Relaxed point defects in SrGaCuMgS4 (P31)

Each is one defect in a periodic cell, named by the atoms that it adds and removes. Nearby atoms may have rearranged, and its site needn't be the most stable one. Unless it was free, the lattice is the bulk crystal's, which may come from another functional.

P in place of one S atom (Cu9Ga9Mg9PS35Sr9, charge +1), relaxed in r2SCAN:
72
Lattice="9.4341 5.4468 0 0 10.8936 0 0 0 15.4338" pbc="T T T"
Sr 4.805 8.454 0.032
Sr 7.938 13.894 0.048
S 4.808 2.838 0.846
S 1.68 8.29 0.84
Cu 2.431 10.384 1.317
Cu 8.696 10.455 1.286
Cu 5.512 4.918 1.448
P 7.558 8.608 1.612
Ga 8.661 6.778 2.334
S 1.436 1.129 2.533
S 1.319 4.882 2.465
S 4.421 10.346 2.52
S 7.559 4.859 2.596
Ga 2.262 6.934 2.571
S 7.699 12.128 2.569
Ga 5.44 12.382 2.578
S 4.484 6.529 2.669
Mg 2.332 3.103 3.693
Mg 5.427 8.517 3.672
Mg 8.644 14.007 3.795
S 7.797 8.432 3.883
S 1.471 8.047 4.384
S 4.571 13.456 4.391
Sr 2.857 10.803 5.148
Sr 9.213 10.892 5.124
Sr 5.845 5.261 5.173
S 1.413 2.776 5.953
S 4.602 8.137 5.958
S 7.681 13.597 6.005
Cu 2.406 7.76 6.506
Cu 5.488 13.197 6.533
Cu 8.841 7.833 6.839
S 7.705 6.08 7.617
S 1.403 9.578 7.628
S 7.697 9.684 7.551
Ga 2.293 3.949 7.726
S 1.479 6.072 7.743
Ga 5.429 9.368 7.672
S 4.566 11.474 7.714
Ga 8.569 14.849 7.682
S 4.575 4.118 7.753
Mg 8.719 11.459 8.84
Mg 2.417 11.338 8.883
Mg 5.656 5.91 8.956
S 1.709 2.65 9.493
S 4.97 8.134 9.519
S 8.005 13.645 9.53
Sr 8.118 8.124 10.17
Sr 1.833 7.942 10.299
Sr 4.957 13.263 10.295
S 0.066 5.301 11.086
S 3.235 10.707 11.11
S 6.503 5.437 11.287
Cu 1.534 3.588 11.616
Cu 4.739 9.04 11.667
Cu 7.823 14.498 11.703
S 0.426 1.869 12.802
S 3.504 3.618 12.802
S 3.547 7.297 12.763
Ga 1.757 10.9 12.834
Ga 8.053 10.853 12.845
S 6.724 12.72 12.787
Ga 4.831 5.434 12.928
S 0.34 9.117 12.88
S 6.66 9.056 12.896
Mg 7.579 6.777 13.217
Mg 1.521 7.315 14.044
Mg 4.686 12.737 14.043
S 9.418 11.02 14.642
S 3.103 11.06 14.642
S 6.178 5.666 14.771
Sr 1.657 3.011 15.417

P in place of one S atom (Cu9Ga9Mg9PS35Sr9, atomic moments summing to 0.6 μB), relaxed in r2SCAN:
72
Lattice="9.4341 5.4468 0 0 10.8936 0 0 0 15.4338" pbc="T T T"
Sr 7.929 13.918 0.012
S 4.808 2.841 0.839
S 1.714 8.283 0.808
S 7.891 8.339 0.829
Cu 2.278 10.488 1.267
Cu 5.519 4.946 1.38
Cu 8.678 10.417 1.384
S 1.318 4.849 2.489
S 7.57 4.885 2.506
Ga 8.571 6.976 2.54
S 4.471 10.314 2.467
P 1.375 1.08 2.572
S 4.521 6.601 2.598
Ga 2.272 6.931 2.57
S 7.678 12.076 2.582
Ga 5.418 12.382 2.572
Mg 5.494 8.555 3.726
Mg 8.627 14.019 3.746
Mg 2.348 3.073 3.778
S 1.445 8.017 4.371
S 7.731 8.048 4.379
S 4.624 13.489 4.383
Sr 9.119 10.802 5.145
Sr 5.997 5.375 5.151
Sr 2.895 10.804 5.16
S 1.405 2.743 6.01
S 4.544 8.205 5.972
S 7.704 13.639 5.988
Cu 2.361 7.776 6.514
Cu 8.642 7.776 6.513
Cu 5.516 13.225 6.524
S 4.544 4.161 7.649
S 1.401 9.61 7.641
Ga 2.274 3.956 7.721
S 1.431 6.071 7.727
S 7.726 6.064 7.731
Ga 5.418 9.395 7.708
S 7.688 9.604 7.656
S 4.59 11.518 7.74
Ga 8.565 14.84 7.714
Mg 5.577 5.924 8.897
Mg 2.427 11.385 8.882
Mg 8.72 11.373 8.9
S 1.744 2.692 9.533
S 4.881 8.131 9.512
S 8.032 13.581 9.525
Sr 8.085 7.946 10.294
Sr 1.798 7.954 10.274
Sr 4.939 13.399 10.292
S 0.082 5.302 11.142
S 6.361 5.293 11.135
S 3.217 10.746 11.125
Cu 4.675 9.044 11.648
Cu 1.521 3.587 11.674
Cu 7.816 14.489 11.658
S 0.405 1.846 12.8
Ga 4.874 5.442 12.847
S 3.548 7.293 12.752
S 6.62 9.106 12.843
Ga 1.725 10.878 12.83
Ga 8.019 10.899 12.849
S 6.687 12.751 12.781
S 3.467 3.651 12.873
S 0.32 9.098 12.861
Mg 1.508 7.289 14.001
Mg 7.783 7.313 14.04
Mg 4.655 12.754 14.043
S 3.112 11.002 14.628
S 6.208 5.619 14.671
S 9.356 11.08 14.673
Sr 1.62 3.059 15.409
Sr 4.792 8.434 15.431

P in place of one S atom (Cu9Ga9Mg9PS35Sr9, charge +3), relaxed in r2SCAN:
72
Lattice="9.4341 5.4468 0 0 10.8936 0 0 0 15.4338" pbc="T T T"
Sr 4.861 8.401 0.112
S 4.251 12.851 0.376
S 1.711 8.234 0.83
S 7.949 8.266 0.81
Cu 5.747 5.474 1.326
Cu 8.607 10.4 1.32
Cu 2.214 10.297 1.54
S 7.653 4.843 2.43
S 7.556 12.07 2.425
S 1.243 4.878 2.47
Ga 5.304 12.174 2.511
S 1.38 1.178 2.599
Ga 2.247 6.908 2.618
Ga 8.56 6.928 2.552
S 4.366 10.15 2.684
S 4.487 6.53 2.759
Mg 2.347 3.145 3.714
Mg 8.564 13.934 3.723
Mg 5.479 8.473 3.909
S 4.637 13.496 4.212
S 1.41 8.041 4.383
S 7.766 7.987 4.384
Sr 6.072 5.344 5.148
Sr 2.793 10.843 5.238
Sr 9.114 10.789 5.151
S 1.412 2.781 5.949
S 7.696 13.649 5.997
S 4.537 8.147 6.104
Cu 5.492 13.251 6.438
Cu 2.327 7.799 6.547
Cu 8.689 7.764 6.521
S 4.55 4.229 7.568
S 7.687 9.607 7.631
Ga 2.289 3.972 7.678
S 1.405 6.075 7.707
S 7.738 6.091 7.727
Ga 5.419 9.442 7.747
S 1.456 9.644 7.737
S 4.599 11.573 7.727
Ga 8.608 14.881 7.717
Mg 5.532 6.064 8.821
Mg 8.688 11.399 8.865
Mg 2.535 11.384 9.037
S 1.754 2.715 9.493
S 8.127 13.641 9.547
S 4.852 8.25 9.597
Sr 5.093 13.57 10.11
Sr 1.809 7.874 10.286
Sr 8.091 7.971 10.265
S 0.089 5.312 11.095
S 6.396 5.363 11.088
S 3.396 10.972 11.406
Cu 1.574 3.671 11.581
Cu 7.933 14.621 11.655
Cu 4.687 9.118 11.76
S 6.81 12.814 12.691
S 0.394 1.962 12.793
S 3.492 3.629 12.755
Ga 4.881 5.42 12.788
S 3.611 7.308 12.817
Ga 8.043 10.904 12.811
S 6.647 9.113 12.903
S 0.432 9.239 12.922
Ga 1.765 11.092 13.072
Mg 4.565 12.356 13.264
Mg 7.769 7.222 14.015
Mg 1.548 7.318 13.993
S 6.245 5.424 14.627
S 9.35 11.13 14.657
P 3.257 11.052 15.093
Sr 1.535 3.208 15.337
Sr 7.972 13.875 15.355

P in place of one S atom (Cu9Ga9Mg9PS35Sr9, charge +2, atomic moments summing to 0.7 μB), relaxed in r2SCAN:
72
Lattice="9.4341 5.4468 0 0 10.8936 0 0 0 15.4338" pbc="T T T"
Sr 7.921 13.947 0.011
S 4.827 2.833 0.823
S 1.666 8.276 0.815
Cu 2.429 10.365 1.312
Cu 8.724 10.571 1.331
Cu 5.504 4.911 1.433
P 7.633 8.662 1.696
S 1.336 4.861 2.442
Ga 8.712 6.764 2.362
S 1.471 1.125 2.533
Ga 2.267 6.945 2.545
S 4.437 10.331 2.491
S 7.567 4.879 2.576
S 4.502 6.55 2.627
S 7.681 12.15 2.595
Ga 5.414 12.385 2.568
Mg 2.344 3.1 3.711
Mg 5.359 8.528 3.736
Mg 8.667 14.036 3.805
S 7.771 8.447 3.888
S 1.491 8.035 4.373
S 4.577 13.444 4.393
Sr 5.839 5.243 5.192
Sr 2.863 10.814 5.178
Sr 9.231 10.923 5.176
S 1.403 2.788 5.949
S 4.6 8.115 5.993
S 7.686 13.611 5.997
Cu 2.396 7.753 6.513
Cu 5.501 13.191 6.544
Cu 8.836 7.837 6.837
S 7.693 9.687 7.549
S 7.702 6.083 7.611
S 1.404 9.586 7.614
Ga 2.292 3.951 7.731
S 4.572 4.119 7.742
Ga 5.428 9.374 7.696
S 4.567 11.478 7.719
Ga 8.572 14.857 7.683
S 1.476 6.074 7.756
Mg 5.645 5.918 8.948
Mg 2.417 11.335 8.891
Mg 8.712 11.455 8.854
S 1.715 2.651 9.496
S 4.974 8.138 9.534
S 8.013 13.649 9.527
Sr 8.122 8.107 10.158
Sr 1.82 7.953 10.288
Sr 4.955 13.272 10.285
S 0.066 5.292 11.098
S 3.226 10.701 11.119
S 6.488 5.424 11.281
Cu 1.535 3.579 11.621
Cu 4.72 9.035 11.684
Cu 7.828 14.5 11.693
S 0.426 1.861 12.803
S 3.506 3.616 12.807
S 3.52 7.286 12.759
Ga 8.027 10.835 12.823
Ga 1.745 10.887 12.832
S 6.735 12.715 12.779
Ga 4.825 5.438 12.92
S 6.64 9.042 12.903
S 0.324 9.104 12.899
Mg 7.581 6.76 13.195
Mg 1.487 7.263 14.03
Mg 4.697 12.712 14.014
S 9.394 10.927 14.645
S 3.096 11.059 14.642
S 6.169 5.694 14.775
Sr 1.752 2.984 15.366
Sr 4.763 8.471 15.394

P in place of one S atom (Cu21Ga21Mg21PS83Sr21, charge -1), relaxed in r2SCAN:
168
Lattice="0 0 15.4338 15.7235 -5.4468 0 12.5788 10.8936 0" pbc="T T T"
Sr 7.909 3.002 0
Sr 14.221 2.994 0.007
Sr 20.504 3.008 0.002
Sr 11.066 8.482 0.011
Sr 17.206 -2.46 0.05
S 7.954 -2.593 0.836
S 23.68 2.842 0.838
S 4.806 2.861 0.849
S 11.105 2.858 0.832
S 17.411 2.855 0.838
S 14.262 8.299 0.836
P 14.082 -2.516 0.889
Cu 2.404 -0.481 1.379
Cu 8.686 -0.482 1.36
Cu 14.937 -0.527 1.437
Cu 21.279 -0.486 1.378
Cu 11.845 4.96 1.373
Cu 18.138 4.965 1.371
Cu 24.422 4.962 1.359
Ga 14.822 -3.926 2.487
S 4.49 -0.58 2.483
S 10.748 -0.558 2.485
S 17.053 -0.562 2.509
S 26.48 4.834 2.507
S 7.627 4.859 2.491
S 13.918 4.867 2.488
S 20.207 4.868 2.484
S 1.382 1.125 2.63
S 7.678 1.166 2.579
S 13.97 1.199 2.594
S 20.271 1.172 2.584
Ga 5.425 1.503 2.56
Ga 11.716 1.5 2.555
Ga 18.013 1.496 2.568
S 10.823 6.593 2.59
S 17.115 6.612 2.579
S 23.399 6.598 2.571
Ga 8.573 6.939 2.562
Ga 14.859 6.943 2.561
Ga 21.16 6.946 2.56
Mg 11.983 -2.343 3.521
Mg 18.06 -2.37 3.731
Mg 8.641 3.087 3.746
Mg 21.234 3.102 3.737
Mg 11.778 8.534 3.749
Mg 18.08 8.543 3.737
Mg 14.937 3.106 3.755
S 14.092 -2.946 4.447
S 4.602 2.585 4.374
S 10.898 2.595 4.371
S 17.193 2.599 4.374
S 23.48 2.577 4.374
S 14.038 8.019 4.377
S 20.324 8.018 4.372
Sr 2.844 -0.089 5.132
Sr 9.197 -0.124 5.116
Sr 15.412 -0.133 5.135
Sr 21.726 -0.09 5.139
Sr 12.288 5.357 5.143
Sr 18.586 5.359 5.134
Sr 24.887 5.412 5.124
S 10.886 -2.657 5.874
S 17.153 -2.711 6.001
S 7.699 2.742 5.986
S 13.989 2.747 5.988
S 20.282 2.747 5.976
S 10.854 8.176 5.998
S 17.138 8.185 5.979
Cu 5.506 2.323 6.515
Cu 11.796 2.326 6.515
Cu 18.092 2.329 6.515
Cu 24.381 2.328 6.514
Cu 14.947 7.764 6.516
Cu 21.293 7.77 6.495
Cu 14.971 -3.13 6.578
Ga 11.712 -1.516 7.647
S 7.713 -1.292 7.616
S 20.286 -1.279 7.64
S 10.837 4.163 7.637
S 17.135 4.169 7.635
S 23.423 4.167 7.62
S 13.994 9.606 7.637
Ga 5.443 -1.499 7.694
Ga 18.014 -1.495 7.71
S 13.987 -1.278 7.651
S 4.593 0.614 7.725
S 10.883 0.614 7.72
S 17.17 0.621 7.72
Ga 14.864 3.948 7.706
Ga 8.564 3.95 7.706
Ga 21.156 3.953 7.696
S 7.73 6.07 7.724
S 14.022 6.063 7.73
S 20.323 6.073 7.704
Ga 11.722 9.385 7.716
S 14.032 -4.842 7.754
Mg 2.434 0.49 8.881
Mg 8.719 0.491 8.861
Mg 15.019 0.485 8.892
Mg 21.304 0.489 8.889
Mg 11.868 5.926 8.889
Mg 18.171 5.937 8.877
Mg 24.442 5.93 8.875
S 11.151 -2.759 9.465
S 17.486 -2.747 9.522
S 8.033 2.694 9.516
S 14.333 2.697 9.519
S 20.618 2.7 9.508
S 11.186 8.129 9.525
S 17.483 8.144 9.509
Sr 14.36 -2.933 10.292
Sr 4.919 2.523 10.3
Sr 11.224 2.507 10.287
Sr 17.512 2.514 10.291
Sr 23.806 2.525 10.285
Sr 14.367 7.968 10.291
Sr 20.663 7.967 10.275
S 3.206 -0.154 11.123
S 9.478 -0.151 11.11
S 15.8 -0.134 11.134
S 6.343 5.296 11.132
S 12.638 5.291 11.131
S 18.934 5.299 11.123
S 25.202 5.277 11.107
Cu 10.948 -1.847 11.608
Cu 17.229 -1.851 11.665
Cu 7.798 3.596 11.661
Cu 14.099 3.599 11.661
Cu 20.384 3.597 11.651
Cu 10.954 9.05 11.658
Cu 17.248 9.05 11.651
S 16.095 -3.602 12.747
S 22.414 7.298 12.747
S 12.893 -1.791 12.793
Ga 1.712 0.012 12.839
Ga 8.005 0.007 12.841
S 6.664 1.857 12.782
S 12.969 1.859 12.769
S 19.267 1.861 12.773
Ga 23.732 5.43 12.837
Ga 17.451 5.453 12.845
S 9.83 7.303 12.771
S 16.124 7.31 12.773
S 6.604 -1.788 12.86
S 19.16 -1.782 12.875
Ga 14.304 -0.004 12.855
Ga 20.578 -0.006 12.853
S 22.314 3.644 12.861
S 9.74 3.661 12.863
S 16.039 3.669 12.863
Ga 11.156 5.449 12.852
S 12.894 9.101 12.861
Mg 4.611 1.88 14.05
Mg 10.931 1.865 14.029
Mg 17.222 1.864 14.027
Mg 23.514 1.858 14.031
Mg 14.079 7.307 14.031
Mg 20.382 7.314 14.026
Mg 14.064 -3.555 14.079
S 25.082 5.575 14.631
S 3.056 0.166 14.659
S 9.35 0.18 14.652
S 15.625 0.218 14.678
S 21.933 0.167 14.662
S 12.508 5.614 14.663
S 18.802 5.622 14.658
Sr 11.095 -2.434 15.414
Sr 17.363 8.469 15.431
